Relaxed structures: Fm-3m ZrN(100) on Pm-3m HfRu(100)

5 cells of ZrN(100) on 5 of HfRu(100), with [03-1] along [012]; the film is strained by −0.6% and −0.6% in the plane and +0.4% along its normal. The learned potential PET-MAD placed the film on the substrate, for up to three pairs of terminations. DFT then relaxed up to 6 Å on each side of the interface, with the rest of the substrate held and the rest of the film rigid, and the same atoms of each slab alone.

The interface (20 Hf, 30 N, 20 Ru and 30 Zr atoms), relaxed in r2SCAN+rVV10:
100
Lattice="3.2194 6.4389 0 -6.4389 3.2194 0 0 0 38.4" pbc="T T F"
Hf -6.436 3.223 6.718
Hf -3.217 3.223 6.718
Hf 0.003 3.223 6.718
Hf -3.217 6.442 6.718
Hf 0.003 6.442 6.718
Ru -1.609 1.608 8.257
Ru -4.829 4.827 8.257
Ru -1.609 4.827 8.257
Ru 1.61 4.827 8.257
Ru -1.609 8.047 8.257
Hf -6.436 3.219 9.945
Hf -3.217 3.219 9.945
Hf 0.003 3.219 9.945
Hf -3.217 6.439 9.945
Hf 0.003 6.439 9.945
Ru -1.61 1.61 11.547
Ru -4.829 4.829 11.547
Ru -1.61 4.829 11.547
Ru 1.61 4.829 11.547
Ru -1.61 8.049 11.547
Hf -0.002 0 13.177
Hf -3.218 3.219 13.177
Hf 0 3.223 13.178
Hf -3.216 6.441 13.178
Hf 0.001 6.441 13.242
Ru -4.828 4.832 14.669
Ru -1.618 1.605 14.76
Ru -1.599 4.84 14.761
Ru 1.603 4.841 14.76
Ru -1.6 8.042 14.76
Hf -3.204 3.178 16.376
Hf -0.01 3.271 16.378
Hf 3.174 6.429 16.375
Hf -3.171 6.455 16.379
Hf 0.002 6.443 16.688
Ru -4.829 4.83 17.578
Ru -1.402 1.676 17.904
Ru 1.674 4.631 17.907
Ru -1.812 4.775 17.907
Ru -1.665 8.26 17.904
Zr -2.923 2.271 19.99
Zr -0.277 4.199 19.992
Zr -4.818 4.848 19.984
Zr 2.267 6.167 19.989
Zr -2.244 6.74 19.993
N -0.674 1.948 20.107
N 1.944 3.918 20.108
N -2.526 4.521 20.108
N -1.923 8.99 20.107
N 0.01 6.453 20.315
N -2.887 2.278 22.315
N -0.312 4.192 22.315
N -4.818 4.845 22.319
N 2.274 6.133 22.314
N -2.251 6.777 22.316
Zr -0.639 1.946 22.39
Zr -5.139 2.586 22.39
Zr 1.941 3.885 22.391
Zr -2.56 4.524 22.391
Zr 0.011 6.455 22.397
N -0.633 1.947 24.68
Zr -2.887 2.269 24.68
N -5.14 2.591 24.68
Zr -0.311 4.201 24.68
N -2.565 4.523 24.68
Zr -4.818 4.845 24.68
Zr 2.264 6.132 24.68
N 0.011 6.454 24.68
Zr -2.243 6.776 24.68
N -4.496 7.098 24.68
Zr -0.633 1.947 26.98
N -2.887 2.269 26.98
Zr -5.14 2.591 26.98
N -0.311 4.201 26.98
Zr -2.565 4.523 26.98
N -4.818 4.845 26.98
N 2.264 6.132 26.98
Zr 0.011 6.454 26.98
N -2.243 6.776 26.98
Zr -4.496 7.098 26.98
N -0.633 1.946 29.292
Zr -2.888 2.268 29.26
N -5.14 2.59 29.292
Zr -0.313 4.199 29.26
N -2.565 4.521 29.292
Zr -4.82 4.843 29.26
Zr 2.263 6.131 29.26
N 0.011 6.453 29.292
Zr -2.244 6.775 29.26
N -4.496 7.097 29.292
Zr -0.634 1.947 31.45
Zr -5.141 2.591 31.45
Zr -2.565 4.523 31.45
Zr 0.01 6.454 31.45
Zr -4.497 7.098 31.45
N -2.886 2.269 31.656
N -0.311 4.201 31.656
N -4.818 4.845 31.656
N 2.265 6.132 31.656
N -2.242 6.776 31.656

The strained slab of Fm-3m ZrN(100) alone (30 N and 30 Zr atoms), relaxed in r2SCAN+rVV10:
60
Lattice="3.2194 6.4389 0 -6.4389 3.2194 0 0 0 25.6" pbc="T T F"
N -0.626 1.955 7.022
N -5.133 2.599 7.022
N -2.557 4.53 7.022
N 0.018 6.462 7.022
N -4.489 7.106 7.022
Zr -2.879 2.277 7.169
Zr -0.304 4.209 7.169
Zr -4.811 4.852 7.169
Zr 2.272 6.14 7.169
Zr -2.235 6.784 7.169
N -2.879 2.277 9.322
N -0.304 4.209 9.322
N -4.811 4.853 9.322
N 2.272 6.14 9.322
N -2.235 6.784 9.322
Zr -0.626 1.955 9.389
Zr -5.133 2.599 9.389
Zr -2.557 4.531 9.389
Zr 0.018 6.462 9.389
Zr -4.489 7.106 9.389
N -0.626 1.955 11.651
Zr -2.879 2.277 11.651
N -5.133 2.599 11.651
Zr -0.304 4.209 11.651
N -2.557 4.531 11.651
Zr -4.811 4.853 11.651
Zr 2.272 6.14 11.651
N 0.018 6.462 11.651
Zr -2.235 6.784 11.651
N -4.489 7.106 11.651
Zr -0.626 1.955 13.95
N -2.879 2.277 13.95
Zr -5.133 2.599 13.95
N -0.304 4.209 13.95
Zr -2.557 4.531 13.95
N -4.811 4.853 13.95
N 2.272 6.14 13.95
Zr 0.018 6.462 13.95
N -2.235 6.784 13.95
Zr -4.489 7.106 13.95
Zr -2.881 2.276 16.231
Zr -0.305 4.207 16.231
Zr -4.812 4.851 16.231
Zr 2.27 6.139 16.231
Zr -2.237 6.783 16.231
N -0.626 1.954 16.263
N -5.133 2.598 16.263
N -2.557 4.529 16.263
N 0.018 6.461 16.263
N -4.489 7.105 16.263
Zr -0.626 1.955 18.421
Zr -5.133 2.599 18.421
Zr -2.558 4.531 18.421
Zr 0.018 6.462 18.421
Zr -4.489 7.106 18.421
N -2.879 2.277 18.627
N -0.303 4.209 18.627
N -4.811 4.853 18.627
N 2.272 6.14 18.627
N -2.235 6.784 18.627

The interface (20 Hf, 30 N, 20 Ru and 30 Zr atoms), relaxed in r2SCAN+rVV10:
100
Lattice="3.2194 6.4389 0 -6.4389 3.2194 0 0 0 38.4" pbc="T T F"
Ru -1.61 1.605 6.583
Ru -4.829 4.825 6.583
Ru -1.61 4.825 6.583
Ru 1.609 4.825 6.583
Ru -1.61 8.044 6.583
Hf -3.218 3.216 7.884
Hf 0.001 3.216 7.884
Hf -3.219 6.435 7.884
Hf 0.001 6.435 7.884
Hf -3.218 9.654 7.884
Ru -1.609 1.608 9.6
Ru -4.828 4.827 9.6
Ru -1.609 4.827 9.6
Ru 1.611 4.827 9.6
Ru -1.609 8.046 9.6
Hf 0 0 11.139
Hf -3.219 3.219 11.139
Hf 0 3.219 11.139
Hf -3.219 6.439 11.139
Hf 0 6.439 11.139
Ru -1.597 1.602 12.799
Ru -4.841 4.837 12.799
Ru -1.601 4.841 12.799
Ru 1.61 4.829 12.814
Ru -1.617 8.037 12.799
Hf -3.219 3.22 14.258
Hf 0.007 3.233 14.396
Hf -3.232 6.446 14.396
Hf 0.014 6.432 14.396
Hf 3.213 6.426 14.396
Ru -1.571 1.588 15.996
Ru -4.867 4.853 15.997
Ru -1.585 4.867 15.996
Ru -1.632 8.01 15.996
Ru 1.611 4.829 16.156
Hf -3.22 3.222 17.198
Hf -0.17 3.303 17.726
Hf -3.303 6.268 17.728
Hf 0.09 6.612 17.727
Hf -3.047 9.567 17.727
N -0.908 2.934 20.161
Zr -3.213 3.22 20.216
N -5.519 3.504 20.162
N -2.928 5.525 20.162
N -0.278 7.353 20.161
Zr -1.294 0.707 20.263
N 1.617 4.83 20.327
Zr -0.701 5.139 20.263
Zr -5.133 5.731 20.262
Zr -2.505 7.739 20.262
Zr -0.959 2.901 22.517
N -3.213 3.219 22.496
Zr -5.466 3.538 22.517
Zr 1.617 4.829 22.498
N -0.629 5.149 22.531
Zr -2.894 5.473 22.517
N -5.142 5.803 22.531
N 1.936 7.075 22.531
Zr -0.313 7.405 22.518
N -2.577 7.729 22.531
Zr -1.281 0.644 24.829
N -0.959 2.897 24.829
Zr -3.213 3.22 24.829
N -5.466 3.541 24.829
N 1.616 4.829 24.829
Zr -0.637 5.151 24.829
N -2.891 5.473 24.829
Zr -5.144 5.795 24.829
N -0.315 7.405 24.829
Zr -2.569 7.727 24.829
N -1.281 0.644 27.129
Zr -0.959 2.897 27.129
N -3.213 3.22 27.129
Zr -5.466 3.541 27.129
Zr 1.616 4.829 27.129
N -0.637 5.151 27.129
Zr -2.891 5.473 27.129
N -5.144 5.795 27.129
Zr -0.315 7.405 27.129
N -2.569 7.727 27.129
Zr -1.283 0.642 29.409
N -0.959 2.896 29.442
Zr -3.214 3.218 29.409
N -5.466 3.54 29.442
N 1.616 4.828 29.442
Zr -0.639 5.15 29.409
N -2.891 5.472 29.442
Zr -5.146 5.794 29.409
N -0.315 7.403 29.442
Zr -2.57 7.725 29.409
Zr -0.96 2.897 31.6
Zr -5.467 3.541 31.6
Zr 1.616 4.829 31.6
Zr -2.891 5.473 31.6
Zr -0.316 7.405 31.6
N -1.281 0.644 31.805
N -3.212 3.22 31.805
N -0.637 5.151 31.805
N -5.144 5.795 31.805
N -2.569 7.727 31.805
